Relaxed structures from a DFT study of these cases:
- tetrakis(dimethylamido)molybdenum adsorbed on a full inhibitor layer of acetylacetone (enol) (bound by Hacac → C5H7O2* + ½ H2; 3.4 per nm²) on bare TiN(100)
- the reaction Mo(NMe2)4 → C8H23MoN4* + H* (by C-H scission, on the surface's metal atoms; Mo(NMe2)4 = tetrakis(dimethylamido)molybdenum) at a full inhibitor layer of acetylacetone (enol) (bound by Hacac → C5H7O2* + ½ H2; 3.4 per nm²) on bare TiN(100)
- the reaction [C5H7O2]* + Mo(NMe2)4 → NMe2* + [C5H7O2]Mo(NMe2)3* (Mo(NMe2)4 = tetrakis(dimethylamido)molybdenum) at a full inhibitor layer of acetylacetone (enol) (bound by Hacac → C5H7O2* + ½ H2; 3.4 per nm²) on bare TiN(100)
- tetrakis(dimethylamido)molybdenum adsorbed on a full inhibitor layer of acetylacetone (enol) (bound by Hacac → C5H7O2* + ½ H2; 3.4 per nm²), less one molecule per cell, on bare TiN(100)
- the reaction [C5H7O2]* + Mo(NMe2)4 → NMe2* + [C5H7O2]Mo(NMe2)3* (Mo(NMe2)4 = tetrakis(dimethylamido)molybdenum) at a full inhibitor layer of acetylacetone (enol) (bound by Hacac → C5H7O2* + ½ H2; 3.4 per nm²), less one molecule per cell, on bare TiN(100)

They can include metastable forms and reference structures, such as a clean host or a free molecule. Learned potentials proposed many of the starting structures, and made any amorphous part.

A slab (C25H35N80O10Ti80), relaxed in r2SCAN+rVV10 with the first 80 atoms held:
230
Lattice="13.3585 0 0 0 13.3585 0 0 0 25" pbc="T T F"
N 0 0 6
N 6.679 0 6
Ti 4.676 0.668 6
Ti 11.355 0.668 6
N 2.672 1.336 6
N 9.351 1.336 6
Ti 0.668 2.004 6
Ti 7.347 2.004 6
N 5.343 2.672 6
N 12.023 2.672 6
Ti 3.34 3.34 6
Ti 10.019 3.34 6
N 1.336 4.008 6
N 8.015 4.008 6
Ti 6.011 4.676 6
Ti 12.691 4.676 6
N 4.008 5.343 6
N 10.687 5.343 6
Ti 2.004 6.011 6
Ti 8.683 6.011 6
N 0 6.679 6
N 6.679 6.679 6
Ti 4.676 7.347 6
Ti 11.355 7.347 6
N 2.672 8.015 6
N 9.351 8.015 6
Ti 0.668 8.683 6
Ti 7.347 8.683 6
N 5.343 9.351 6
N 12.023 9.351 6
Ti 3.34 10.019 6
Ti 10.019 10.019 6
N 1.336 10.687 6
N 8.015 10.687 6
Ti 6.011 11.355 6
Ti 12.691 11.355 6
N 4.008 12.023 6
N 10.687 12.023 6
Ti 2.004 12.691 6
Ti 8.683 12.691 6
Ti 0 0 8.112
Ti 6.679 0 8.112
N 4.676 0.668 8.112
N 11.355 0.668 8.112
Ti 2.672 1.336 8.112
Ti 9.351 1.336 8.112
N 0.668 2.004 8.112
N 7.347 2.004 8.112
Ti 5.343 2.672 8.112
Ti 12.023 2.672 8.112
N 3.34 3.34 8.112
N 10.019 3.34 8.112
Ti 1.336 4.008 8.112
Ti 8.015 4.008 8.112
N 6.011 4.676 8.112
N 12.691 4.676 8.112
Ti 4.008 5.343 8.112
Ti 10.687 5.343 8.112
N 2.004 6.011 8.112
N 8.683 6.011 8.112
Ti 0 6.679 8.112
Ti 6.679 6.679 8.112
N 4.676 7.347 8.112
N 11.355 7.347 8.112
Ti 2.672 8.015 8.112
Ti 9.351 8.015 8.112
N 0.668 8.683 8.112
N 7.347 8.683 8.112
Ti 5.343 9.351 8.112
Ti 12.023 9.351 8.112
N 3.34 10.019 8.112
N 10.019 10.019 8.112
Ti 1.336 10.687 8.112
Ti 8.015 10.687 8.112
N 6.011 11.355 8.112
N 12.691 11.355 8.112
Ti 4.008 12.023 8.112
Ti 10.687 12.023 8.112
N 2.004 12.691 8.112
N 8.683 12.691 8.112
N 0.001 0.001 10.243
N 6.678 0.005 10.243
Ti 4.641 0.662 10.223
Ti 11.32 0.652 10.225
Ti 0.7 2.004 10.229
Ti 7.376 2.009 10.232
N 5.342 2.675 10.24
N 12.022 2.669 10.236
Ti 3.31 3.336 10.236
Ti 9.99 3.33 10.23
Ti 6.042 4.694 10.224
Ti 12.723 4.682 10.215
N 4.006 5.341 10.247
N 10.688 5.338 10.239
Ti 1.98 6.023 10.231
Ti 8.656 5.999 10.215
Ti 11.378 7.341 10.222
Ti 4.672 7.35 10.234
N 9.359 8.014 10.235
Ti 0.693 8.674 10.228
Ti 7.342 8.656 10.207
N 12.03 9.35 10.237
N 5.34 9.352 10.239
Ti 3.321 10.029 10.228
Ti 10.026 10.047 10.208
N 8.01 10.689 10.236
Ti 5.99 11.361 10.223
Ti 12.696 11.351 10.231
Ti 2.031 12.681 10.23
Ti 8.712 12.706 10.22
N 2.672 1.334 10.27
N 9.351 1.338 10.269
N 1.336 4.01 10.264
N 8.013 4.006 10.259
N -0.001 6.684 10.261
N 6.671 6.681 10.258
N 2.678 8.015 10.268
N 1.333 10.687 10.266
N 4.01 12.019 10.263
N 10.695 12.021 10.259
Ti 5.338 2.675 12.213
Ti 12.012 2.67 12.207
Ti 10.683 5.348 12.219
Ti 4.006 5.357 12.229
Ti 9.35 8.017 12.209
Ti 5.353 9.346 12.224
Ti 12.019 9.353 12.222
Ti 8.021 10.683 12.21
Ti 13.355 13.347 12.22
Ti 6.68 13.353 12.218
N 4.699 0.676 12.328
N 11.378 0.67 12.331
N 0.65 1.996 12.335
N 7.328 1.995 12.342
N 5.986 4.675 12.322
N 12.663 4.671 12.298
N 2.016 6.006 12.322
N 8.708 6.023 12.319
N 4.681 7.346 12.342
N 11.331 7.352 12.347
N 0.655 8.684 12.302
N 7.361 8.703 12.333
N 3.358 10.012 12.301
N 10.013 9.995 12.338
N 12.689 11.352 12.331
N 1.99 12.695 12.309
N 8.662 12.68 12.326
Ti 2.671 1.328 12.432
Ti 9.356 1.327 12.433
N 3.352 3.354 12.367
N 10.036 3.353 12.356
Ti 1.337 3.999 12.389
Ti 8.022 4.003 12.391
Ti 0.01 6.677 12.394
Ti 6.701 6.678 12.404
Ti 2.681 8.025 12.432
Ti 1.342 10.683 12.427
N 6.038 11.345 12.354
Ti 4.006 12.021 12.415
Ti 10.682 12.022 12.413
O 2.763 1.266 14.422
O 9.474 1.283 14.42
O 1.006 4.113 14.401
O 7.766 4.16 14.373
O 13.236 6.723 14.403
O 6.759 6.816 14.413
O 2.627 8.077 14.386
O 1.337 10.641 14.375
O 4.032 12.034 14.372
O 10.616 11.979 14.378
H 12.108 2.125 14.821
H 5.477 2.395 14.846
H 0.465 1.77 15.105
C 13.35 3.865 15.122
H 7.12 1.869 15.215
C 6.838 4 15.225
C 12.537 6.218 15.338
C 13.001 2.421 15.393
H 11.034 7.721 15.392
C 6.356 2.599 15.477
C 6.343 6.414 15.542
C 3.241 1.26 15.601
C 2.202 8.072 15.584
C 1.271 10.405 15.619
C 10.48 12.115 15.632
C 4.257 12.321 15.585
C 9.761 1.16 15.65
C 12.523 4.859 15.674
H 3.26 3.387 15.801
H 1.872 5.991 15.777
H 9.71 3.282 15.888
C 6.248 5.066 15.919
H 5.833 10.92 15.887
H 5.15 8.119 16.009
H 13.286 12.024 15.997
C 11.674 7.184 16.099
H 11.578 10.341 16.101
C 3.925 0.185 16.186
C 1.615 9.18 16.214
H 3.444 6.511 16.345
C 2.386 6.782 16.33
H 9.836 10.193 16.272
C 10.16 13.321 16.266
H 12.73 2.266 16.439
C 3.03 2.512 16.413
H 11.796 4.541 16.411
H 4.253 10.374 16.436
C 10.684 10.865 16.445
C 4.919 11.241 16.395
C 9.616 2.392 16.509
H 6.012 2.457 16.502
C 5.914 7.5 16.488
C 0.792 11.55 16.469
H 1.583 12.307 16.514
H 12.323 7.931 16.566
H 1.978 2.602 16.695
H 6.773 8.149 16.682
H 5.67 4.832 16.805
H 11.061 6.702 16.858
H 8.626 2.419 16.972
H 4.223 0.311 17.219
H 10.352 2.406 17.314
H 3.632 2.518 17.321
H 1.413 9.084 17.274
H 10.226 13.335 17.347
H 2.007 6.826 17.351
H 5.538 7.117 17.436
H 5.157 11.557 17.409
H 10.758 11.063 17.513
H 0.54 11.245 17.484

A slab (C33H59MoN84O10Ti80), relaxed in r2SCAN+rVV10 with the first 80 atoms held:
267
Lattice="13.3585 0 0 0 13.3585 0 0 0 30" pbc="T T F"
N 0 0 6
N 6.679 0 6
Ti 4.676 0.668 6
Ti 11.355 0.668 6
N 2.672 1.336 6
N 9.351 1.336 6
Ti 0.668 2.004 6
Ti 7.347 2.004 6
N 5.343 2.672 6
N 12.023 2.672 6
Ti 3.34 3.34 6
Ti 10.019 3.34 6
N 1.336 4.008 6
N 8.015 4.008 6
Ti 6.011 4.676 6
Ti 12.691 4.676 6
N 4.008 5.343 6
N 10.687 5.343 6
Ti 2.004 6.011 6
Ti 8.683 6.011 6
N 0 6.679 6
N 6.679 6.679 6
Ti 4.676 7.347 6
Ti 11.355 7.347 6
N 2.672 8.015 6
N 9.351 8.015 6
Ti 0.668 8.683 6
Ti 7.347 8.683 6
N 5.343 9.351 6
N 12.023 9.351 6
Ti 3.34 10.019 6
Ti 10.019 10.019 6
N 1.336 10.687 6
N 8.015 10.687 6
Ti 6.011 11.355 6
Ti 12.691 11.355 6
N 4.008 12.023 6
N 10.687 12.023 6
Ti 2.004 12.691 6
Ti 8.683 12.691 6
Ti 0 0 8.112
Ti 6.679 0 8.112
N 4.676 0.668 8.112
N 11.355 0.668 8.112
Ti 2.672 1.336 8.112
Ti 9.351 1.336 8.112
N 0.668 2.004 8.112
N 7.347 2.004 8.112
Ti 5.343 2.672 8.112
Ti 12.023 2.672 8.112
N 3.34 3.34 8.112
N 10.019 3.34 8.112
Ti 1.336 4.008 8.112
Ti 8.015 4.008 8.112
N 6.011 4.676 8.112
N 12.691 4.676 8.112
Ti 4.008 5.343 8.112
Ti 10.687 5.343 8.112
N 2.004 6.011 8.112
N 8.683 6.011 8.112
Ti 0 6.679 8.112
Ti 6.679 6.679 8.112
N 4.676 7.347 8.112
N 11.355 7.347 8.112
Ti 2.672 8.015 8.112
Ti 9.351 8.015 8.112
N 0.668 8.683 8.112
N 7.347 8.683 8.112
Ti 5.343 9.351 8.112
Ti 12.023 9.351 8.112
N 3.34 10.019 8.112
N 10.019 10.019 8.112
Ti 1.336 10.687 8.112
Ti 8.015 10.687 8.112
N 6.011 11.355 8.112
N 12.691 11.355 8.112
Ti 4.008 12.023 8.112
Ti 10.687 12.023 8.112
N 2.004 12.691 8.112
N 8.683 12.691 8.112
N 0.001 0.001 10.243
N 6.679 0.005 10.242
Ti 4.642 0.665 10.218
Ti 11.319 0.652 10.222
Ti 0.702 2.003 10.23
Ti 7.379 2.009 10.231
N 5.345 2.676 10.239
N 12.023 2.668 10.236
Ti 3.311 3.338 10.23
Ti 9.99 3.329 10.231
Ti 6.043 4.694 10.225
Ti 12.722 4.682 10.213
N 4.007 5.343 10.246
N 10.687 5.338 10.239
Ti 1.981 6.024 10.232
Ti 8.655 5.998 10.217
Ti 11.377 7.341 10.22
Ti 4.673 7.35 10.237
N 9.358 8.013 10.235
Ti 0.694 8.674 10.228
Ti 7.341 8.658 10.211
N 12.029 9.35 10.237
N 5.338 9.351 10.238
Ti 3.32 10.028 10.228
Ti 10.02 10.047 10.209
N 8.008 10.688 10.234
Ti 12.699 11.35 10.232
Ti 5.993 11.359 10.228
Ti 2.033 12.683 10.231
Ti 8.709 12.702 10.224
N 2.673 1.335 10.268
N 9.352 1.336 10.272
N 1.336 4.011 10.261
N 8.013 4.005 10.26
N 6.671 6.681 10.263
N 13.357 6.684 10.26
N 2.678 8.015 10.272
N 1.334 10.688 10.266
N 4.011 12.019 10.258
N 10.695 12.02 10.254
Ti 5.34 2.678 12.21
Ti 12.014 2.67 12.206
Ti 10.683 5.346 12.218
Ti 4.006 5.36 12.227
Ti 9.35 8.016 12.208
Ti 5.348 9.344 12.224
Ti 12.021 9.351 12.22
Ti 8.015 10.681 12.226
Ti 0.001 13.349 12.219
Ti 6.681 13.355 12.219
N 4.703 0.68 12.317
N 11.38 0.669 12.327
N 0.651 1.997 12.339
N 7.332 1.994 12.346
N 5.987 4.674 12.327
N 12.664 4.669 12.297
N 2.015 6.009 12.324
N 8.707 6.022 12.326
N 4.677 7.347 12.35
N 11.33 7.351 12.343
N 0.653 8.685 12.31
N 7.358 8.695 12.335
N 3.355 10.012 12.303
N 10.015 9.992 12.331
N 12.691 11.351 12.33
N 1.989 12.7 12.307
N 8.663 12.681 12.325
Ti 2.679 1.335 12.433
Ti 9.359 1.322 12.441
N 10.038 3.35 12.36
N 3.354 3.357 12.353
Ti 1.34 4 12.382
Ti 8.026 3.999 12.392
Ti 0.005 6.675 12.386
Ti 6.702 6.676 12.415
Ti 2.675 8.024 12.44
Ti 1.343 10.684 12.422
N 6.033 11.346 12.351
Ti 4.015 12.028 12.403
Ti 10.68 12.016 12.397
O 3.991 12.066 14.348
O 9.515 1.247 14.439
O 2.817 1.318 14.408
O 1.041 4.11 14.398
O 7.79 4.136 14.381
O 13.206 6.694 14.397
O 6.731 6.781 14.44
O 2.587 8.085 14.411
O 1.323 10.677 14.385
O 10.624 11.967 14.352
H 8.46 10.646 14.632
H 6.748 10.154 14.848
H 12.225 2.053 14.87
H 5.574 2.279 14.887
H 0.59 1.763 15.15
C 0.041 3.84 15.131
H 7.245 1.838 15.231
C 6.876 3.947 15.24
C 12.497 6.165 15.308
H 10.951 7.628 15.294
C 13.107 2.391 15.433
C 7.724 10.229 15.352
C 6.45 2.528 15.505
C 6.293 6.348 15.55
H 8.027 12.881 15.499
C 9.945 1.168 15.637
C 3.222 1.256 15.615
H 1.949 5.922 15.637
C 2.036 8.039 15.559
H 8.05 9.218 15.597
C 1.156 10.391 15.609
C 10.71 12.142 15.604
C 3.933 12.214 15.601
C 12.533 4.811 15.662
H 6.304 12.488 15.662
H 3.454 3.37 15.809
H 3.993 10.107 15.807
H 9.809 3.287 15.872
C 6.252 4.997 15.929
H 11.726 10.282 15.869
C 11.558 7.09 16.03
H 5.008 8.001 15.962
H 13.3 12.107 16.012
C 10.494 0.019 16.227
C 3.693 0.092 16.229
C 1.383 9.122 16.165
C 7.278 12.435 16.162
C 2.19 6.747 16.311
C 3.123 2.526 16.419
H 11.807 4.473 16.39
C 11.01 10.908 16.406
C 4.177 10.986 16.425
H 12.848 2.245 16.484
H 6.13 2.377 16.538
C 9.759 2.394 16.494
C 5.753 7.395 16.485
H 10.083 10.339 16.519
N 7.649 11.069 16.523
C 0.736 11.532 16.492
H 3.229 6.622 16.625
H 12.147 7.844 16.56
H 1.582 12.216 16.607
H 2.082 2.728 16.684
H 10.909 6.568 16.732
H 5.662 4.743 16.802
H 6.562 8.071 16.78
H 5.21 10.951 16.787
H 8.765 2.377 16.953
H 7.219 13.075 17.057
H 1.549 6.704 17.192
H 1.1 8.993 17.203
H 3.852 0.13 17.301
H 10.691 0.072 17.291
H 10.493 2.441 17.3
H 3.71 2.474 17.336
H 9.101 8.414 17.336
H 3.524 10.953 17.297
H 5.318 6.968 17.388
H 11.389 11.137 17.398
H 0.413 11.202 17.478
C 9.076 8.162 18.396
H 8.545 7.206 18.513
Mo 7.769 10.883 18.467
H 10.11 8.005 18.737
H 4.356 9.512 18.778
H 9.349 0.814 19.217
H 5.874 8.692 19.17
N 8.43 9.219 19.151
H 4.221 11.946 19.244
H 11.133 12.42 19.214
N 5.992 10.787 19.281
C 5.246 9.544 19.423
N 9.033 12.086 19.38
H 7.669 0.32 19.469
H 10.639 10.741 19.515
H 5.717 12.854 19.52
C 8.702 0.089 19.735
C 10.403 11.781 19.738
C 5.206 11.914 19.733
H 4.901 9.424 20.46
C 8.395 8.897 20.573
H 8.818 0.261 20.816
H 7.843 7.964 20.752
H 5.026 11.864 20.818
H 10.557 11.946 20.815
H 9.409 8.759 20.971
H 7.908 9.7 21.125

A slab (C33H59MoN84O10Ti80), relaxed in r2SCAN+rVV10 with the first 80 atoms held:
267
Lattice="13.3585 0 0 0 13.3585 0 0 0 30" pbc="T T F"
N 0 0 6
N 6.679 0 6
Ti 4.676 0.668 6
Ti 11.355 0.668 6
N 2.672 1.336 6
N 9.351 1.336 6
Ti 0.668 2.004 6
Ti 7.347 2.004 6
N 5.343 2.672 6
N 12.023 2.672 6
Ti 3.34 3.34 6
Ti 10.019 3.34 6
N 1.336 4.008 6
N 8.015 4.008 6
Ti 6.011 4.676 6
Ti 12.691 4.676 6
N 4.008 5.343 6
N 10.687 5.343 6
Ti 2.004 6.011 6
Ti 8.683 6.011 6
N 0 6.679 6
N 6.679 6.679 6
Ti 4.676 7.347 6
Ti 11.355 7.347 6
N 2.672 8.015 6
N 9.351 8.015 6
Ti 0.668 8.683 6
Ti 7.347 8.683 6
N 5.343 9.351 6
N 12.023 9.351 6
Ti 3.34 10.019 6
Ti 10.019 10.019 6
N 1.336 10.687 6
N 8.015 10.687 6
Ti 6.011 11.355 6
Ti 12.691 11.355 6
N 4.008 12.023 6
N 10.687 12.023 6
Ti 2.004 12.691 6
Ti 8.683 12.691 6
Ti 0 0 8.112
Ti 6.679 0 8.112
N 4.676 0.668 8.112
N 11.355 0.668 8.112
Ti 2.672 1.336 8.112
Ti 9.351 1.336 8.112
N 0.668 2.004 8.112
N 7.347 2.004 8.112
Ti 5.343 2.672 8.112
Ti 12.023 2.672 8.112
N 3.34 3.34 8.112
N 10.019 3.34 8.112
Ti 1.336 4.008 8.112
Ti 8.015 4.008 8.112
N 6.011 4.676 8.112
N 12.691 4.676 8.112
Ti 4.008 5.343 8.112
Ti 10.687 5.343 8.112
N 2.004 6.011 8.112
N 8.683 6.011 8.112
Ti 0 6.679 8.112
Ti 6.679 6.679 8.112
N 4.676 7.347 8.112
N 11.355 7.347 8.112
Ti 2.672 8.015 8.112
Ti 9.351 8.015 8.112
N 0.668 8.683 8.112
N 7.347 8.683 8.112
Ti 5.343 9.351 8.112
Ti 12.023 9.351 8.112
N 3.34 10.019 8.112
N 10.019 10.019 8.112
Ti 1.336 10.687 8.112
Ti 8.015 10.687 8.112
N 6.011 11.355 8.112
N 12.691 11.355 8.112
Ti 4.008 12.023 8.112
Ti 10.687 12.023 8.112
N 2.004 12.691 8.112
N 8.683 12.691 8.112
N 0.002 0.006 10.235
N 6.676 0 10.235
Ti 4.64 0.663 10.229
Ti 11.321 0.655 10.225
Ti 0.698 2.016 10.224
Ti 7.366 1.994 10.227
N 5.34 2.675 10.243
N 12.028 2.671 10.235
Ti 3.316 3.336 10.25
Ti 10.027 3.356 10.232
N 8.013 4.003 10.237
Ti 6.013 4.706 10.212
Ti 12.699 4.695 10.239
Ti 8.687 6.006 10.204
Ti 4.663 7.347 10.242
Ti 11.37 7.307 10.225
N 9.361 8.02 10.229
Ti 7.338 8.649 10.204
Ti 0.693 8.667 10.237
N 5.34 9.349 10.237
N 12.03 9.342 10.237
Ti 3.325 10.02 10.235
Ti 10.027 10.044 10.22
N 8.012 10.685 10.237
Ti 5.994 11.359 10.219
Ti 12.696 11.354 10.212
Ti 2.033 12.686 10.223
Ti 8.71 12.703 10.217
N 2.671 1.337 10.275
N 9.351 1.346 10.263
N 1.333 4.015 10.269
N 4.002 5.343 10.258
N 10.689 5.339 10.25
Ti 1.991 6.019 10.255
N 0.005 6.681 10.276
N 6.675 6.679 10.252
N 2.674 8.013 10.285
N 1.334 10.685 10.253
N 4.011 12.016 10.261
N 10.693 12.02 10.256
Ti 6.678 0.002 12.211
Ti 5.327 2.672 12.226
Ti 12.013 2.672 12.218
Ti 8.005 3.991 12.229
N 8.666 6.016 12.248
Ti 9.347 8.026 12.219
Ti 5.358 9.332 12.23
Ti 12.027 9.363 12.213
Ti 8.025 10.692 12.211
Ti 13.352 13.353 12.206
N 4.69 0.676 12.349
N 11.376 0.676 12.334
N 0.654 1.992 12.312
N 6.017 4.66 12.325
N 12.671 4.671 12.315
Ti 4.029 5.37 12.276
N 2.021 6.011 12.345
N 4.69 7.346 12.341
N 11.349 7.361 12.309
N 0.652 8.69 12.317
N 7.36 8.703 12.323
N 3.354 10.007 12.313
N 6.042 11.344 12.336
N 12.682 11.364 12.301
N 1.995 12.695 12.292
N 8.667 12.674 12.32
Ti 9.35 1.33 12.393
N 7.332 2.007 12.353
N 3.351 3.344 12.377
N 10.02 3.348 12.36
Ti 1.36 3.987 12.404
Ti 0.007 6.664 12.44
N 10.016 10 12.358
Ti 1.345 10.707 12.39
Ti 4.018 12.017 12.407
Ti 10.701 12.033 12.398
Ti 2.66 1.301 12.456
Ti 10.675 5.366 12.517
Ti 6.724 6.661 12.473
Ti 2.642 8.048 12.487
O 6.877 6.681 14.347
O 1.291 10.779 14.306
O 9.312 1.085 14.409
O 1.086 4.056 14.372
N 10.348 5.659 14.421
H 8.967 7.287 14.414
O 10.731 11.943 14.428
O 4.099 12.024 14.353
O 2.515 1.16 14.494
O 13.3 6.74 14.473
O 2.526 8.144 14.484
H 4.897 8.587 14.534
H 11.894 2.507 14.573
H 4.899 2.51 14.713
H 10.707 7.706 14.674
H 6.493 0.699 14.901
H 0.114 1.735 14.886
H 10.154 3.63 14.931
C 9.93 6.963 14.87
H 3.762 5.937 15.138
C 8.585 0.465 15.243
C 12.796 2.521 15.211
H 3.463 3.435 15.16
C 0.089 3.878 15.155
H 8.701 4.597 15.224
C 9.798 4.608 15.248
C 4.829 5.758 15.176
C 5.854 6.799 15.247
C 4.498 3.241 15.428
C 5.319 4.47 15.425
C 5.479 8.245 15.404
C 9.968 11.746 15.426
H 7.282 2.155 15.5
H 6.391 8.837 15.469
H 9.977 9.626 15.53
C 7.259 1.071 15.6
O 6.616 4.332 15.628
C 12.936 6.265 15.59
C 1.152 10.628 15.554
C 4.278 12.308 15.574
C 2.746 0.936 15.725
C 2.175 8.338 15.697
H 6.099 11.211 15.727
H 12.841 11.922 15.76
C 8.925 12.59 15.821
C 12.926 4.9 15.934
H 9.712 6.971 15.947
H 12.399 2.311 16.206
H 12.297 8.22 16.225
C 1.597 9.498 16.236
C 10.199 10.47 16.19
H 1.033 12.643 16.169
C 3.633 13.342 16.246
H 10.086 4.755 16.298
H 1.995 6.285 16.271
H 4.86 8.443 16.275
C 5.218 11.422 16.338
C 0.435 11.735 16.265
H 4.567 2.749 16.401
H 1.836 2.771 16.421
H 11.254 10.391 16.461
H 4.719 10.471 16.534
H 6.925 0.779 16.597
C 12.451 7.228 16.644
H 8.296 12.242 16.631
C 2.402 7.216 16.671
C 2.012 1.755 16.762
H 12.295 4.623 16.77
H 3.468 7.052 16.836
H 1.041 1.302 16.976
H 11.529 6.864 17.099
H 9.585 10.395 17.087
Mo 6.289 5.67 17.168
H 3.798 0.026 17.315
H 3.273 4.643 17.253
H 8.087 8.079 17.268
H 1.396 9.473 17.299
H 0.27 11.528 17.322
H 5.521 11.862 17.288
H 13.192 7.299 17.442
H 7.385 3.07 17.57
H 9.139 3.302 17.572
H 1.946 7.423 17.637
H 6.903 9.351 17.587
H 2.57 1.774 17.696
N 7.992 5.044 17.97
C 7.325 8.414 17.976
C 8.197 3.608 18.052
N 6.297 7.409 18.147
C 3.592 4.613 18.291
N 5.017 4.816 18.419
H 4.709 8.81 18.367
H 9.985 5.355 18.553
H 8.959 6.792 18.646
H 3.306 3.642 18.717
H 3.024 5.379 18.843
C 8.972 5.717 18.789
C 5.188 7.968 18.895
H 7.814 8.658 18.932
H 8.25 3.287 19.104
H 4.429 7.213 19.085
C 5.414 4.647 19.807
H 6.484 4.787 19.929
H 8.807 5.514 19.862
H 5.54 8.364 19.859
H 5.142 3.643 20.162
H 4.897 5.37 20.458
